Relaxed surfaces of MoNbO4 (Pca21)

Miller indices refer to the conventional cell with roughly a = 5.8 Å, b = 9.6 Å, c = 5.2 Å. A slab's termination, or an adsorbate's site, needn't be the most stable one. Unless it was free, the lattice is the bulk crystal's, which may come from another functional.

A (120) slab (12 Mo, 12 Nb and 48 O atoms), relaxed in r2SCAN+U:
72
Lattice="5.1833 0 0 0 15.0632 0 0 0 25.1846" pbc="T T F"
O 1.267 2.969 6.911
O 1.554 7.389 7.121
O 1.555 14.784 7.1
Mo 1.61 5.35 7.199
O 1.021 11.159 7.189
Mo 1.008 9.088 7.722
Nb 1.184 1.448 7.845
Nb 1.509 12.839 7.815
O 4.494 8.688 8.194
O 3.201 4.671 8.333
O 3.181 12.531 8.303
O 4.614 1.201 8.448
O 2.133 1.902 9.449
O 2.056 9.567 9.357
O 0.583 13.21 9.373
O 0.339 5.732 9.578
Nb 3.894 4.892 9.967
Mo 3.791 8.781 10.109
Nb 3.891 1.063 10.277
O 2.905 6.703 10.273
O 4.734 10.574 10.29
Mo 3.954 12.45 10.297
O 3.151 14.471 10.342
O 4.77 3.151 10.397
O 0.38 0.75 11.115
O 2.141 4.325 11.072
O 0.44 8.061 11.113
Nb 1.267 6.434 11.249
Mo 1.268 10.086 11.233
O 2.209 11.888 11.232
Nb 1.283 2.639 11.417
Mo 1.336 13.73 11.371
O 2.954 1.758 11.918
O 4.717 5.52 12.017
O 3.08 9.152 12.139
O 4.819 12.897 12.105
O 2.132 6.458 12.99
O 0.566 2.761 13.091
O 2.229 14.151 13.146
O 0.31 10.193 13.303
Nb 3.84 5.594 13.736
Nb 3.806 9.356 13.802
O 3.114 3.917 13.942
Mo 3.917 13.281 13.876
O 4.816 0.06 14.018
Mo 3.926 1.875 13.961
O 4.693 7.617 14.064
O 2.93 11.191 14.119
O 0.318 5.219 14.689
O 2.116 8.807 14.867
O 0.55 12.571 14.915
Nb 1.238 10.876 15.002
Mo 1.379 14.605 14.969
O 2.302 1.417 15.144
Mo 1.364 3.266 15.063
Nb 1.168 7.051 15.212
O 2.879 6.231 15.473
O 4.811 2.39 15.758
O 4.724 9.997 15.791
O 3.148 13.747 15.873
O 2.401 3.742 16.79
O 0.369 6.896 16.771
O 1.972 10.853 16.794
O 0.526 14.654 16.921
Mo 3.845 5.298 17.171
Mo 3.68 2.364 17.361
Nb 3.766 10.646 17.397
Nb 4.083 14.128 17.421
O 3.344 0.588 18.214
O 4.216 12.343 18.181
O 4.53 3.66 18.337
O 3.801 9.444 18.597

A (120) slab (12 Mo, 12 Nb and 48 O atoms), relaxed in r2SCAN+U:
72
Lattice="5.1833 0 0 0 15.0632 0 0 0 26.7687" pbc="T T F"
O 3.264 0.167 7.182
O 0.295 1.294 8.588
O 2.52 5.665 8.621
O 2.343 12.571 8.558
Nb 3.8 0.363 8.774
O 2.944 2.242 9.247
Mo 3.877 4.297 9.201
O 3.006 9.789 9.165
O 4.73 13.666 9.247
O 4.917 6.049 9.259
Mo 3.647 7.535 9.371
Nb 3.602 11.519 9.435
O 0.319 11.287 9.843
O 2.131 14.901 9.982
Nb 1.263 1.865 10.133
O 0.605 3.582 10.084
Nb 1.178 13.201 10.139
Mo 1.385 5.582 10.338
Mo 1.178 9.355 10.407
O 2.031 7.506 10.469
O 4.638 8.484 10.924
O 2.87 12.144 11.017
O 4.801 1.005 11.072
O 3.241 4.659 11.101
O 0.56 13.295 11.901
O 2.169 1.946 12.029
O 2.211 9.613 12.084
O 0.364 5.703 12.28
Nb 3.881 1.024 12.711
Nb 3.917 4.892 12.845
Mo 3.88 8.733 12.841
O 4.805 10.563 12.864
Mo 3.921 12.398 12.902
O 3.121 14.432 12.921
O 4.746 3.11 13.022
O 2.951 6.668 13.055
O 0.359 0.738 13.716
O 2.154 4.296 13.749
O 0.529 8.036 13.849
Nb 1.326 2.513 13.925
Mo 1.329 10.07 13.868
O 2.213 11.905 13.906
Mo 1.288 13.736 13.929
Nb 1.289 6.382 14.059
O 2.956 1.702 14.49
O 4.76 5.459 14.741
O 4.802 12.855 14.686
O 3.152 9.174 14.869
O 0.649 2.746 15.669
O 2.21 6.4 15.698
O 0.278 10.324 15.753
O 2.046 13.985 15.846
O 4.623 14.962 16.302
Mo 3.977 1.824 16.432
Mo 3.769 13.113 16.363
Nb 3.855 5.541 16.637
Nb 3.77 9.268 16.631
O 3.197 3.824 16.686
O 4.722 7.568 16.788
O 2.91 11.182 16.927
Nb 1.01 10.949 17.335
Mo 1.055 14.934 17.399
O 2.326 1.356 17.511
O 0.353 5.163 17.523
O 2.138 8.803 17.523
Mo 1.285 3.108 17.569
O 0.414 12.68 17.605
Nb 1.208 7.043 17.996
O 5.111 1.74 18.149
O 2.887 6.112 18.182
O 4.935 9.898 18.212
O 0.672 7.239 19.588

A (121) slab (16 Mo, 16 Nb and 64 O atoms), relaxed in r2SCAN+U with the first 39 atoms held:
96
Lattice="7.7919 0 0 -0.8958 12.3054 0 0 0 26.5088" pbc="T T F"
O 0.191 8.757 11.137
O 4.025 5.493 11.266
O -0.236 11.592 11.303
Mo 0.877 6.735 11.619
Mo 3.048 3.77 11.709
Nb 6.581 9.771 11.706
Nb 5.305 0.617 11.767
O 1.745 1.982 11.901
O 5.212 8.448 11.902
O 4.714 11.002 12.032
O 1.336 4.816 12.102
Nb 2.1 0.23 12.245
Mo 5.65 6.243 12.227
Nb 3.376 9.383 12.184
Mo 0.03 3.278 12.317
O 6.707 1.385 12.64
O 6.197 4.374 12.85
O 2.555 7.753 12.761
O 1.936 10.502 12.91
O 3.935 0.7 13.102
O -0.427 6.92 13.407
O 6.886 9.912 13.639
O 3.508 3.697 13.686
O 1.279 0.006 13.96
O 4.535 6.322 14.145
O 0.577 3.058 14.275
O 4.108 9.158 14.311
Mo 5.22 4.3 14.627
Mo 7.392 1.336 14.718
Nb 3.133 7.336 14.714
Nb 0.961 10.488 14.775
O 1.763 6.013 14.911
O 5.193 11.853 14.91
O 1.266 8.568 15.041
O 5.68 2.382 15.111
Mo 2.202 3.808 15.235
Nb -0.072 6.949 15.193
Mo 4.374 0.843 15.326
Nb 5.548 10.101 15.254
O 6.198 11.516 7.393
O 6.829 2.291 7.914
O 2.503 8.647 7.896
O 0.264 4.722 8.044
O 3.956 1.584 8.318
O -0.259 7.885 8.347
O 3.487 11.127 8.272
Mo 6.487 6.053 8.693
Mo 4.274 9.231 8.744
O 1.264 1.015 8.789
O 5.133 4.381 8.808
O 4.766 7.21 8.849
O 0.809 10.745 8.823
Nb 2.184 12.2 8.85
Nb 0.692 3.153 8.86
Nb 6.739 11.823 8.979
Nb 5.42 2.5 9.086
Mo 1.145 8.605 9.091
Mo 3.471 5.665 9.348
O 2.323 3.821 9.618
O 1.878 6.928 9.833
O 5.98 10.119 9.775
O 6.17 0.569 9.908
O 7.296 3.164 10.259
O 2.993 9.338 10.368
O 6.938 6.15 10.639
O 2.518 12.224 10.699
O 4.675 2.362 10.971
O 6.892 5.196 15.666
O 2.391 11.288 15.748
O 2.717 1.934 15.875
O 6.33 8.024 15.932
O -0.397 10.523 16.229
O 3.933 4.488 16.394
O 3.519 7.495 16.61
O 0.141 1.223 16.733
O 4.742 9.887 16.975
O 4.814 0.599 17.339
O 1.056 3.799 17.253
Nb 7.388 4.9 17.486
O 0.609 6.601 17.486
Mo 1.895 1.816 17.687
Mo 2.991 11.08 17.673
Nb 5.408 8.068 17.926
Mo 6.557 1.091 18.147
O 5.728 6.147 18.118
Nb 2.3 7.507 18.124
O 1.737 9.324 18.12
Nb 4.215 4.453 18.197
O 6.115 3.655 18.266
Mo 0.009 10.663 18.312
O 1.407 12.196 18.309
O 3.399 2.935 18.734
O 2.975 5.778 18.833
O 6.735 8.903 18.771
O 6.428 11.934 19.031
O 3.977 8.233 19.072

A (100) slab (8 Mo, 8 Nb and 32 O atoms), relaxed in r2SCAN+U:
48
Lattice="5.1833 0 0 0 9.5661 0 0 0 25.1669" pbc="T T F"
O 2.469 2.587 7.253
O 4.834 0.035 7.394
O 4.949 4.724 7.457
O 3.037 7.066 7.543
Mo 1.099 8.487 7.798
Nb 1.244 3.582 8.07
Nb 3.951 5.98 8.581
Mo 3.814 1.135 8.744
O 2.149 0.022 9.034
O 0.43 6.922 9.032
O 0.365 2.378 9.116
O 2.305 4.815 9.059
O 4.73 0.096 10.265
O 3.01 6.937 10.295
O 3.082 2.398 10.419
O 4.853 4.852 10.412
Mo 1.278 1.107 10.59
Nb 1.387 6.061 10.705
Nb 3.941 3.546 11.559
Mo 3.911 8.446 11.688
O 2.218 4.721 11.871
O 0.558 7.204 11.853
O 0.384 2.628 11.983
O 2.202 9.499 11.96
O 2.975 2.628 13.185
O 4.794 9.499 13.208
O 4.809 4.721 13.297
O 3.149 7.204 13.314
Mo 1.32 8.446 13.479
Nb 1.35 3.546 13.609
Nb 3.978 6.061 14.463
Mo 3.869 1.107 14.577
O 0.491 2.398 14.748
O 2.261 4.852 14.756
O 2.139 0.096 14.902
O 0.419 6.937 14.873
O 4.741 0.022 16.133
O 2.957 2.378 16.051
O 4.896 4.815 16.109
O 3.022 6.922 16.136
Mo 1.223 1.135 16.424
Nb 1.359 5.981 16.586
Nb 3.835 3.582 17.097
Mo 3.692 8.486 17.37
O 0.445 7.067 17.624
O 2.357 4.724 17.71
O 2.243 0.035 17.773
O 5.059 2.587 17.915

A (011) slab (12 Mo, 12 Nb and 48 O atoms, net moment 2 μB), relaxed in r2SCAN+U with the first 34 atoms held:
72
Lattice="5.8178 0 0 0 10.8802 0 0 0 28.7926" pbc="T T F"
O 2.079 4.691 11.692
O 5.104 4.827 11.946
O 0.714 10.27 11.947
O 3.739 10.557 11.923
Mo 2.321 8.786 12.023
Nb 0.463 3.445 12.091
O 5.112 1.873 12.21
O 3.717 7.325 12.227
O 2.204 2.016 12.288
O 0.808 7.436 12.287
Nb 5.355 0.023 13.185
Mo 3.497 5.575 13.23
O 0.83 3.456 13.97
O 3.623 3.593 14.225
O 2.195 9.035 14.226
O 4.988 9.323 14.201
Mo 0.588 7.551 14.301
Nb 2.446 2.21 14.37
O 3.614 0.638 14.489
O 5.01 6.09 14.506
O 0.705 0.782 14.567
O 2.101 6.201 14.566
Mo 5.23 4.34 15.509
Nb 3.372 9.668 15.463
O 2.079 2.221 16.249
O 5.104 2.358 16.503
O 0.714 7.8 16.505
O 3.739 8.088 16.48
Nb 0.463 0.976 16.649
Mo 2.321 6.316 16.58
O 3.717 4.856 16.784
O 0.808 4.966 16.844
O 5.112 10.284 16.768
O 2.204 10.427 16.845
O 5.443 2.412 7.488
Nb 5.366 2.134 9.162
O 4.028 5.618 9.413
Mo 3.03 7.556 9.363
O 4.415 0.409 9.53
O 1.233 6.218 9.499
O 4.995 8.313 9.565
O 1.294 0.908 9.746
Nb 2.386 4.77 9.821
O 3.551 2.724 9.901
Mo 0.211 9.928 9.917
O 0.697 3.403 10.044
O 2.145 9.284 10.021
Nb 2.922 1.037 10.739
Mo 5.326 6.695 10.843
Nb 5.266 8.337 17.717
Mo 3.542 3.077 17.755
O 0.887 1.069 18.521
Mo 0.518 5.142 18.803
O 2.189 6.609 18.763
O 4.972 6.793 18.756
O 3.782 1.202 18.918
O 3.586 9.049 18.968
O 0.618 9.272 19.015
Nb 2.561 10.667 18.962
O 4.97 3.657 19.143
O 2.124 3.801 19.079
Mo 5.398 1.881 20.196
Nb 3.241 7.19 20.237
O 2.09 10.594 20.691
Mo 2.657 3.636 20.885
Nb 0.394 9.297 20.903
O 3.213 5.486 21.077
O 4.874 8.006 21.131
O 5.391 10.874 21.186
O 1.073 2.954 21.338
O 1.953 8.038 21.257
O 3.977 2.593 21.488

A (210) slab (16 Mo, 16 Nb and 64 O atoms), relaxed in r2SCAN+U:
96
Lattice="5.1833 0 0 0 19.9973 0 0 0 25.968" pbc="T T F"
O 2.372 18.934 7.387
O 3.565 9.409 7.464
O 2.129 12.332 7.693
Mo 3.719 11.402 7.859
O 5.096 6.844 8.078
O 1.89 1.787 8.187
O 4.989 16.897 8.154
Mo 3.479 0.769 8.4
Nb 1.183 18.233 8.5
O 2.575 4.794 8.58
Nb 4.17 8.347 8.822
O 3.086 14.724 8.882
O 0.162 19.66 8.992
Nb 1.34 5.946 9.091
O 0.52 9.41 9.058
O 4.809 12.282 9.219
Mo 1.398 13.458 9.186
O 4.509 2.224 9.376
O 2.412 7.492 9.527
Nb 4.03 16.044 9.616
O 2.323 17.265 9.726
Mo 1.079 1.355 9.963
O 3.103 9.886 10.156
O 2.954 19.968 10.248
O 0.333 5.051 10.323
O 0.468 15.231 10.29
Mo 3.701 3.802 10.387
Nb 1.476 9.144 10.751
O 4.88 7.804 10.85
O 2.241 12.743 10.856
O 2.024 2.848 10.974
O 4.875 17.646 10.958
Mo 3.993 11.69 11.067
O 0.581 10.529 11.548
O 3.072 15.606 11.528
O 3.01 5.528 11.567
Nb 1.435 16.544 11.597
Nb 3.902 19.238 11.674
O 0.301 0.258 11.822
O 4.628 3.249 12.134
Mo 1.183 4.296 12.152
O 4.861 13.134 12.209
Nb 3.906 6.944 12.331
O 2.215 8.151 12.3
O 2.199 18.194 12.344
Mo 1.393 12.169 12.681
O 2.918 0.59 12.929
O 3.189 10.957 12.918
O 0.326 6.183 13.045
O 0.597 15.814 13.056
Mo 3.985 14.601 13.292
O 4.791 8.575 13.629
Nb 1.314 19.826 13.643
O 4.806 18.619 13.674
Mo 3.774 2.477 13.822
O 2.036 3.524 13.84
O 2.269 13.636 13.764
O 2.893 6.515 14.152
Nb 1.311 7.532 14.3
O 0.418 1.245 14.407
Nb 4.027 10.226 14.376
O 0.48 11.164 14.445
O 3.172 16.241 14.425
Mo 1.401 15.08 14.906
O 4.616 3.925 15
O 2.283 9.124 15.016
O 4.832 14.027 15.117
O 2.288 18.966 15.124
Nb 4.068 17.626 15.222
Mo 1.109 2.97 15.587
O 2.925 1.722 15.651
O 0.362 6.802 15.726
O 3.06 11.539 15.683
O 0.511 16.884 15.817
Mo 3.671 5.417 16.011
O 4.915 9.505 16.247
Nb 1.438 10.727 16.357
O 5.003 19.278 16.447
O 1.917 4.548 16.598
Mo 3.989 13.312 16.787
O 2.217 14.488 16.754
Nb 3.931 0.826 16.883
O 3.111 17.359 16.915
O 2.753 7.11 16.982
O 0.494 12.046 17.091
Nb 1.578 18.423 17.151
O 5.167 1.978 17.394
Nb 3.774 8.537 17.473
Mo 0.887 6.004 17.573
O 4.481 4.985 17.788
O 2.398 9.873 17.82
O 2.504 19.926 17.896
Mo 1.127 15.367 18.114
O 4.72 14.438 18.281
O 0.973 17.36 18.509
O 4.963 7.837 18.587
